Relaxed structures from a DFT study of interstitial Al at the Frank partial of vacancy type in Si (Fd-3m)

They can include metastable forms and reference structures, such as a clean host or a free molecule. Learned potentials proposed many of the starting structures, and made any amorphous part.

The defect in the dipole's cell (AlSi616, charge +1), relaxed in r2SCAN:
617
Lattice="21.269 -20.057 -2.2998 19.0102 20.057 1.6686 0 0 15.3992" pbc="T T T"
Si 31.861 -7.048 -0.556
Si 34.04 -6.046 -0.589
Si 34.053 -3.647 -0.61
Si 29.575 -3.162 -0.615
Si 36.301 -2.812 -0.619
Si 23.006 -13.381 -0.361
Si 23.03 -11.03 -0.365
Si 29.717 -10.593 -0.447
Si 25.259 -10.159 -0.395
Si 25.286 -7.801 -0.395
Si 20.734 -7.299 -0.357
Si 27.476 -6.8 -0.434
Si 20.723 -4.992 -0.352
Si 27.494 -4.425 -0.419
Si 22.924 -4.216 -0.361
Si 18.589 -1.136 -0.365
Si 18.47 -17.277 -0.323
Si 20.737 -16.519 -0.342
Si 20.751 -14.17 -0.339
Si 16.186 -13.326 -0.298
Si 16.198 -10.961 -0.293
Si 18.481 -10.343 -0.328
Si 18.494 -8.023 -0.336
Si 14.018 -6.882 -0.293
Si 14.034 -4.548 -0.329
Si 16.339 -4.17 -0.343
Si 22.747 -1.937 -0.29
Si 11.758 -9.713 -0.194
Si 11.729 -7.326 -0.163
Si 24.855 -1.115 -0.215
Si 7.36 -6.052 -0.084
Si 24.834 1.151 -0.12
Si 7.395 -3.634 -0.043
Si 9.664 -2.885 -0.047
Si 2.832 -0.381 0.043
Si 27.116 1.383 0.031
Si 7.317 0.441 0.13
Si 9.552 -0.347 0.24
Si 30.695 0.336 1.126
Si 32.986 -0.434 1.216
Si 30.724 -3.886 1.323
Si 32.913 -2.877 1.313
Si 13.175 -1.367 1.277
Si 39.735 -0.383 1.314
Si 37.496 0.397 1.308
Si 30.719 -6.32 1.371
Si 15.453 -1.138 1.434
Si 30.606 2.901 1.388
Si 32.895 3.649 1.371
Si 32.917 6.078 1.407
Si 26.376 -13.253 1.537
Si 26.4 -10.877 1.525
Si 28.58 -9.878 1.484
Si 28.612 -7.489 1.479
Si 24.122 -7.137 1.538
Si 26.305 -3.861 1.532
Si 15.428 1.128 1.531
Si 28.546 7.366 1.496
Si 28.519 9.75 1.521
Si 21.879 -17.286 1.581
Si 24.133 -16.486 1.571
Si 17.325 -14.122 1.617
Si 24.149 -14.123 1.562
Si 19.602 -13.421 1.59
Si 19.625 -11.082 1.591
Si 21.879 -10.314 1.564
Si 15.109 -10.095 1.64
Si 21.895 -7.982 1.563
Si 15.106 -7.75 1.626
Si 17.395 -7.242 1.592
Si 17.415 -4.944 1.582
Si 24.116 -4.81 1.554
Si 19.632 -4.226 1.577
Si 12.965 -3.655 1.595
Si 19.602 -1.92 1.568
Si 21.744 -1.149 1.631
Si 17.535 1.95 1.605
Si 26.261 6.905 1.615
Si 21.801 10.358 1.65
Si 24.082 10.98 1.616
Si 24.097 13.341 1.625
Si 12.836 -10.644 1.712
Si 26.066 -1.573 1.712
Si 21.696 1.151 1.681
Si 17.356 4.229 1.679
Si 23.939 4.188 1.663
Si 12.775 4.424 1.739
Si 26.241 4.57 1.652
Si 19.555 5.006 1.67
Si 19.547 7.313 1.677
Si 14.992 7.81 1.714
Si 21.785 8.04 1.656
Si 15.025 10.169 1.715
Si 17.254 11.042 1.686
Si 17.286 13.394 1.683
Si 19.541 14.185 1.663
Si 19.573 16.535 1.67
Si 21.845 17.292 1.661
Si 8.413 -6.994 1.825
Si 10.658 -6.369 1.787
Si 10.662 -3.95 1.836
Si 23.838 1.917 1.784
Si 12.803 6.802 1.754
Si 10.567 10.602 1.767
Si 3.983 -3.553 1.911
Si 6.252 -2.801 1.899
Si 4.004 2.802 1.944
Si 10.695 3.148 1.932
Si 6.238 3.663 1.935
Si 6.246 6.058 1.909
Si 8.423 7.059 1.877
Si 6.203 -0.388 2.029
Si 27.686 0.13 2.015
Si 3.967 0.409 1.981
Si 10.568 0.683 2.222
Si 29.696 -0.718 2.989
Si 12.604 -0.118 3.145
Si 34.054 -3.651 3.243
Si 36.29 -2.792 3.231
Si 36.336 -0.4 3.203
Si 34.104 0.408 3.161
Si 31.863 -7.051 3.294
Si 34.04 -6.047 3.263
Si 29.572 -3.17 3.252
Si 34.046 2.817 3.279
Si 36.314 3.571 3.266
Si 29.717 -10.594 3.403
Si 27.474 -6.804 3.417
Si 27.494 -4.432 3.434
Si 16.448 -1.901 3.379
Si 29.61 4.009 3.353
Si 29.617 6.417 3.398
Si 31.865 7.024 3.352
Si 18.451 -17.277 3.515
Si 20.723 -16.522 3.505
Si 20.747 -14.172 3.51
Si 23.003 -13.382 3.489
Si 16.187 -13.321 3.548
Si 23.029 -11.031 3.485
Si 18.482 -10.341 3.521
Si 25.257 -10.161 3.456
Si 18.496 -8.022 3.514
Si 25.285 -7.803 3.456
Si 20.735 -7.298 3.493
Si 20.724 -4.991 3.498
Si 14.034 -4.548 3.521
Si 16.338 -4.17 3.506
Si 22.924 -4.215 3.489
Si 18.589 -1.135 3.483
Si 18.539 1.164 3.534
Si 14.22 1.584 3.451
Si 25.173 7.773 3.545
Si 25.172 10.118 3.533
Si 27.443 10.676 3.464
Si 16.2 -10.959 3.556
Si 14.017 -6.882 3.557
Si 22.749 -1.935 3.558
Si 24.857 -1.113 3.631
Si 20.681 1.936 3.595
Si 27.313 3.678 3.576
Si 13.973 3.87 3.639
Si 20.646 4.242 3.592
Si 16.161 4.822 3.614
Si 22.862 4.963 3.587
Si 16.159 7.149 3.631
Si 22.885 7.261 3.578
Si 18.385 7.996 3.606
Si 18.405 10.328 3.606
Si 13.884 10.889 3.645
Si 20.658 11.098 3.58
Si 13.912 13.267 3.635
Si 20.687 13.437 3.583
Si 16.142 14.131 3.613
Si 22.963 14.141 3.558
Si 16.17 16.493 3.612
Si 18.427 17.297 3.599
Si 11.759 -9.714 3.655
Si 11.729 -7.326 3.686
Si 24.836 1.153 3.729
Si 11.668 7.496 3.691
Si 11.705 9.886 3.686
Si 7.359 -6.05 3.766
Si 7.395 -3.633 3.807
Si 9.664 -2.885 3.803
Si 9.563 6.326 3.801
Si 2.835 -0.382 3.897
Si 0.593 0.394 3.879
Si 27.115 1.385 3.883
Si 7.372 2.877 3.863
Si 9.552 3.895 3.85
Si 7.317 0.441 3.98
Si 9.552 -0.347 4.09
Si 30.738 0.367 4.93
Si 32.969 -0.43 5.048
Si 13.176 -1.367 5.127
Si 37.47 0.396 5.138
Si 30.723 -6.326 5.222
Si 30.735 -3.898 5.175
Si 32.912 -2.867 5.161
Si 39.715 -0.38 5.158
Si 30.618 2.91 5.214
Si 32.887 3.657 5.212
Si 28.58 -9.879 5.334
Si 28.614 -7.491 5.329
Si 15.454 -1.137 5.284
Si 32.923 6.076 5.256
Si 28.547 7.365 5.344
Si 21.873 -17.286 5.426
Si 24.13 -16.487 5.419
Si 24.148 -14.124 5.41
Si 19.601 -13.421 5.439
Si 26.375 -13.254 5.387
Si 19.625 -11.083 5.44
Si 26.4 -10.878 5.375
Si 21.879 -10.314 5.414
Si 21.895 -7.982 5.413
Si 17.394 -7.243 5.442
Si 24.121 -7.137 5.388
Si 17.414 -4.945 5.432
Si 24.115 -4.81 5.404
Si 19.631 -4.226 5.426
Si 26.303 -3.861 5.382
Si 12.965 -3.655 5.444
Si 19.6 -1.921 5.416
Si 15.428 1.128 5.381
Si 28.519 9.75 5.372
Si 17.323 -14.123 5.463
Si 15.109 -10.096 5.488
Si 15.105 -7.751 5.476
Si 21.741 -1.149 5.477
Si 21.692 1.151 5.529
Si 17.535 1.951 5.455
Si 17.354 4.229 5.53
Si 23.938 4.188 5.512
Si 26.241 4.57 5.498
Si 19.553 5.007 5.52
Si 26.261 6.905 5.463
Si 19.546 7.313 5.527
Si 21.784 8.04 5.506
Si 21.8 10.358 5.5
Si 17.254 11.041 5.537
Si 24.081 10.98 5.466
Si 24.097 13.342 5.475
Si 17.287 13.393 5.535
Si 19.541 14.185 5.513
Si 19.573 16.535 5.522
Si 21.845 17.291 5.512
Si 12.835 -10.646 5.561
Si 10.658 -6.369 5.636
Si 26.062 -1.574 5.561
Si 23.833 1.918 5.63
Si 12.775 4.423 5.588
Si 12.804 6.801 5.603
Si 14.992 7.81 5.564
Si 15.025 10.17 5.565
Si 10.568 10.601 5.617
Si 8.413 -6.992 5.674
Si 10.663 -3.95 5.686
Si 8.423 7.059 5.727
Si 3.983 -3.553 5.762
Si 6.252 -2.801 5.75
Si 3.969 0.409 5.833
Si 4.005 2.802 5.795
Si 10.696 3.148 5.782
Si 6.239 3.663 5.785
Si 6.246 6.057 5.759
Si 6.204 -0.388 5.881
Si 27.678 0.13 5.866
Si 10.569 0.682 6.072
Si 29.714 -0.672 6.788
Si 36.324 -0.395 7.047
Si 12.605 -0.119 6.995
Si 34.088 0.405 6.997
Si 31.867 -7.058 7.142
Si 34.04 -6.047 7.112
Si 34.052 -3.651 7.088
Si 29.587 -3.142 7.085
Si 36.287 -2.789 7.079
Si 34.036 2.819 7.117
Si 36.307 3.57 7.111
Si 16.448 -1.901 7.229
Si 29.616 3.975 7.178
Si 29.622 6.397 7.235
Si 31.866 7.023 7.196
Si 23.004 -13.381 7.338
Si 23.031 -11.029 7.334
Si 29.718 -10.596 7.252
Si 25.259 -10.157 7.305
Si 25.288 -7.798 7.305
Si 20.733 -7.299 7.342
Si 27.479 -6.794 7.265
Si 20.721 -4.992 7.348
Si 27.505 -4.416 7.279
Si 22.921 -4.216 7.338
Si 18.59 -1.136 7.332
Si 14.221 1.584 7.301
Si 27.442 10.679 7.311
Si 18.452 -17.276 7.356
Si 20.724 -16.521 7.351
Si 20.748 -14.171 7.358
Si 16.187 -13.322 7.396
Si 16.199 -10.959 7.405
Si 18.481 -10.341 7.37
Si 18.494 -8.023 7.363
Si 14.017 -6.882 7.406
Si 14.034 -4.548 7.371
Si 16.338 -4.17 7.356
Si 22.74 -1.937 7.406
Si 18.539 1.164 7.384
Si 20.681 1.936 7.445
Si 27.313 3.675 7.42
Si 20.645 4.242 7.441
Si 22.86 4.963 7.435
Si 22.885 7.261 7.427
Si 25.173 7.773 7.393
Si 25.172 10.118 7.382
Si 20.658 11.098 7.431
Si 20.686 13.437 7.434
Si 22.963 14.141 7.409
Si 18.422 17.299 7.448
Si 11.758 -9.715 7.503
Si 11.729 -7.327 7.536
Si 24.846 -1.115 7.476
Si 13.973 3.87 7.489
Si 16.161 4.823 7.465
Si 16.158 7.15 7.482
Si 11.669 7.495 7.54
Si 18.385 7.996 7.457
Si 11.706 9.884 7.535
Si 18.404 10.328 7.457
Si 13.884 10.888 7.496
Si 13.913 13.265 7.485
Si 16.14 14.136 7.461
Si 16.164 16.499 7.456
Si 7.36 -6.051 7.616
Si 24.822 1.151 7.576
Si 7.396 -3.634 7.657
Si 9.665 -2.885 7.652
Si 2.828 -0.381 7.744
Si 0.582 0.394 7.722
Si 27.098 1.386 7.725
Si 7.373 2.877 7.713
Si 9.553 3.895 7.7
Si 9.564 6.325 7.65
Si 7.32 0.441 7.83
Si 9.553 -0.347 7.941
Si 30.729 0.359 8.766
Si 32.963 -0.426 8.893
Si 30.738 -3.899 9.009
Si 32.913 -2.864 9.008
Si 13.177 -1.368 8.977
Si 39.711 -0.38 9.006
Si 37.464 0.397 8.982
Si 30.724 -6.327 9.064
Si 15.454 -1.138 9.134
Si 30.618 2.901 9.054
Si 32.884 3.659 9.053
Si 32.922 6.077 9.102
Si 26.376 -13.253 9.236
Si 26.4 -10.878 9.224
Si 28.58 -9.879 9.182
Si 28.615 -7.491 9.176
Si 24.121 -7.137 9.237
Si 26.303 -3.861 9.226
Si 15.429 1.128 9.231
Si 28.547 7.364 9.178
Si 28.519 9.749 9.215
Si 21.878 -17.286 9.27
Si 24.133 -16.486 9.266
Si 17.326 -14.12 9.311
Si 24.149 -14.123 9.259
Si 19.603 -13.419 9.287
Si 19.626 -11.081 9.289
Si 21.88 -10.314 9.263
Si 15.109 -10.096 9.338
Si 21.895 -7.982 9.262
Si 15.105 -7.751 9.326
Si 17.394 -7.243 9.291
Si 17.414 -4.945 9.282
Si 24.115 -4.811 9.252
Si 19.631 -4.227 9.276
Si 12.966 -3.656 9.294
Si 19.599 -1.921 9.267
Si 21.741 -1.149 9.328
Si 17.536 1.95 9.306
Si 26.239 4.57 9.34
Si 26.261 6.904 9.312
Si 21.801 10.358 9.35
Si 24.082 10.979 9.315
Si 24.097 13.341 9.325
Si 12.835 -10.644 9.411
Si 26.044 -1.577 9.408
Si 21.69 1.151 9.381
Si 17.355 4.229 9.38
Si 23.936 4.187 9.358
Si 12.775 4.424 9.439
Si 19.555 5.006 9.37
Si 19.547 7.312 9.376
Si 14.992 7.811 9.415
Si 21.785 8.039 9.356
Si 15.024 10.172 9.417
Si 17.253 11.043 9.387
Si 17.284 13.395 9.384
Si 19.54 14.186 9.363
Si 19.57 16.536 9.37
Si 21.843 17.292 9.362
Si 8.414 -6.996 9.524
Si 10.658 -6.37 9.486
Si 10.663 -3.951 9.535
Si 23.831 1.917 9.482
Si 12.804 6.802 9.454
Si 10.569 10.596 9.467
Si 3.983 -3.553 9.61
Si 6.252 -2.801 9.599
Si 4.005 2.802 9.642
Si 10.696 3.148 9.632
Si 6.239 3.663 9.634
Si 6.246 6.057 9.608
Si 8.423 7.057 9.576
Si 6.204 -0.388 9.729
Si 27.655 0.128 9.7
Si 3.968 0.409 9.679
Si 10.569 0.682 9.922
Si 29.673 -0.73 10.579
Si 12.605 -0.119 10.845
Si 34.091 0.421 10.837
Si 34.049 -3.636 10.94
Si 29.576 -3.177 10.921
Si 36.288 -2.788 10.93
Si 36.326 -0.395 10.897
Si 31.863 -7.05 10.992
Si 34.036 -6.038 10.967
Si 34.048 2.827 10.951
Si 36.319 3.574 10.956
Si 29.591 4.007 10.982
Si 31.864 7.023 11.041
Si 29.717 -10.593 11.102
Si 27.475 -6.803 11.112
Si 27.495 -4.43 11.126
Si 16.448 -1.901 11.08
Si 29.614 6.418 11.078
Si 18.47 -17.277 11.196
Si 20.737 -16.519 11.198
Si 20.75 -14.169 11.207
Si 23.005 -13.381 11.188
Si 16.194 -13.321 11.246
Si 23.03 -11.03 11.183
Si 18.483 -10.341 11.22
Si 25.258 -10.16 11.154
Si 18.495 -8.022 11.213
Si 25.285 -7.802 11.153
Si 20.734 -7.298 11.192
Si 20.723 -4.991 11.197
Si 14.034 -4.548 11.221
Si 16.338 -4.171 11.206
Si 22.923 -4.215 11.187
Si 18.59 -1.136 11.184
Si 18.539 1.164 11.235
Si 14.221 1.584 11.151
Si 25.173 7.772 11.243
Si 25.172 10.117 11.232
Si 27.444 10.673 11.16
Si 16.2 -10.957 11.256
Si 14.017 -6.883 11.256
Si 22.74 -1.937 11.259
Si 24.846 -1.113 11.332
Si 20.681 1.936 11.298
Si 27.3 3.677 11.268
Si 13.974 3.87 11.339
Si 20.648 4.241 11.292
Si 16.161 4.822 11.315
Si 22.864 4.962 11.285
Si 16.159 7.149 11.331
Si 22.885 7.26 11.277
Si 18.385 7.995 11.306
Si 18.405 10.327 11.306
Si 13.882 10.892 11.348
Si 20.658 11.098 11.28
Si 13.91 13.271 11.338
Si 20.686 13.437 11.282
Si 16.139 14.138 11.312
Si 22.963 14.141 11.258
Si 16.162 16.501 11.303
Si 18.42 17.3 11.297
Si 11.758 -9.715 11.354
Si 11.728 -7.327 11.386
Si 24.827 1.153 11.427
Si 11.669 7.495 11.391
Si 11.706 9.885 11.387
Si 7.36 -6.053 11.465
Si 7.396 -3.635 11.507
Si 9.664 -2.885 11.502
Si 9.563 6.326 11.501
Si 2.832 -0.382 11.591
Si 0.588 0.394 11.565
Si 27.107 1.385 11.571
Si 7.372 2.877 11.562
Si 9.552 3.895 11.55
Si 7.318 0.441 11.679
Si 9.552 -0.347 11.79
Si 30.669 0.341 12.551
Si 32.975 -0.4 12.746
Si 13.176 -1.368 12.827
Si 37.485 0.398 12.821
Si 30.72 -6.321 12.917
Si 30.724 -3.887 12.864
Si 32.904 -2.856 12.87
Si 39.727 -0.382 12.851
Si 30.588 2.958 12.882
Si 32.908 3.673 12.885
Si 28.58 -9.878 13.033
Si 28.612 -7.489 13.027
Si 15.454 -1.138 12.984
Si 32.922 6.096 12.957
Si 28.546 7.358 13.037
Si 21.876 -17.286 13.125
Si 24.132 -16.486 13.118
Si 24.148 -14.123 13.11
Si 19.61 -13.416 13.139
Si 26.376 -13.253 13.086
Si 19.628 -11.078 13.14
Si 26.4 -10.877 13.074
Si 21.882 -10.312 13.113
Si 21.896 -7.98 13.112
Si 17.395 -7.243 13.142
Si 24.122 -7.137 13.087
Si 17.414 -4.945 13.132
Si 24.116 -4.81 13.102
Si 19.632 -4.227 13.126
Si 26.305 -3.862 13.076
Si 12.965 -3.656 13.144
Si 19.6 -1.921 13.119
Si 15.428 1.128 13.081
Si 28.52 9.745 13.068
Si 17.331 -14.107 13.166
Si 15.109 -10.095 13.189
Si 15.106 -7.75 13.176
Si 21.742 -1.149 13.182
Si 21.694 1.151 13.231
Si 17.535 1.95 13.156
Si 17.356 4.229 13.229
Si 23.94 4.187 13.212
Si 26.243 4.571 13.197
Si 19.556 5.006 13.22
Si 26.26 6.905 13.163
Si 19.547 7.312 13.226
Si 21.785 8.039 13.206
Si 21.801 10.358 13.199
Si 17.254 11.041 13.235
Si 24.082 10.979 13.165
Si 24.097 13.341 13.174
Si 17.286 13.393 13.23
Si 19.541 14.185 13.212
Si 19.572 16.535 13.217
Si 21.845 17.291 13.21
Si 12.835 -10.642 13.262
Si 10.658 -6.369 13.336
Si 26.052 -1.576 13.259
Si 23.836 1.916 13.334
Si 12.775 4.423 13.289
Si 12.803 6.801 13.304
Si 14.992 7.81 13.264
Si 15.025 10.169 13.265
Si 10.568 10.601 13.317
Si 8.414 -6.996 13.374
Si 10.662 -3.95 13.385
Si 6.252 -2.802 13.449
Si 8.423 7.059 13.426
Si 3.983 -3.553 13.46
Si 3.967 0.409 13.529
Si 4.004 2.802 13.492
Si 10.695 3.148 13.482
Si 6.238 3.663 13.484
Si 6.245 6.057 13.458
Si 6.203 -0.388 13.579
Si 27.665 0.134 13.551
Si 10.568 0.682 13.771
Si 29.689 -0.692 14.476
Al 31.859 1.509 14.602
Si 12.604 -0.119 14.694
Si 34.194 0.377 14.715
Si 36.423 -0.426 14.758
Si 34.101 2.852 14.821
Si 36.383 3.587 14.81
Si 16.448 -1.901 14.93
Si 29.606 3.997 14.896
Si 29.613 6.415 14.945
Si 31.862 7.026 14.902
Si 14.22 1.584 15.001
Si 27.444 10.674 15.011
Si 18.54 1.164 15.085
Si 20.682 1.936 15.147
Si 27.305 3.677 15.126
Si 20.648 4.242 15.141
Si 22.865 4.962 15.136
Si 22.885 7.26 15.127
Si 25.173 7.773 15.095
Si 25.172 10.117 15.082
Si 20.658 11.098 15.13
Si 20.687 13.437 15.132
Si 22.963 14.141 15.107
Si 16.17 16.494 15.148
Si 18.426 17.298 15.145
Si 13.973 3.87 15.189
Si 16.161 4.822 15.164
Si 16.159 7.149 15.181
Si 11.668 7.496 15.241
Si 18.385 7.996 15.156
Si 11.705 9.886 15.236
Si 18.405 10.328 15.156
Si 13.883 10.889 15.195
Si 13.912 13.266 15.184
Si 16.142 14.131 15.159
Si 0.587 0.394 15.42
Si 7.371 2.877 15.412
Si 9.551 3.895 15.4
Si 9.563 6.326 15.35
